Relaxed crystal structures

AlNbO4 (Cm), relaxed in r2SCAN:
{"group": "Cm", "cell": {"a": 11.972, "b": 3.767, "c": 6.657, "beta": 106.44}, "sites": [["Nb", "2a", 0.197, 0, 0.305], ["Al", "2a", 0.8025, 0, 0.7454], ["Nb", "2a", 0.0889, 0, 0.7179], ["Al", "2a", 0.8922, 0, 0.2749], ["O", "2a", 0.0507, 0, 0.385], ["O", "2a", 0.9293, 0, 0.6431], ["O", "2a", 0.1216, 0, 0.015], ["O", "2a", 0.8547, 0, 1.0084], ["O", "2a", 0.2567, 0, 0.654], ["O", "2a", 0.732, 0, 0.3434], ["O", "2a", 0.3619, 0, 0.3131], ["O", "2a", 0.6353, 0, 0.7163]]}
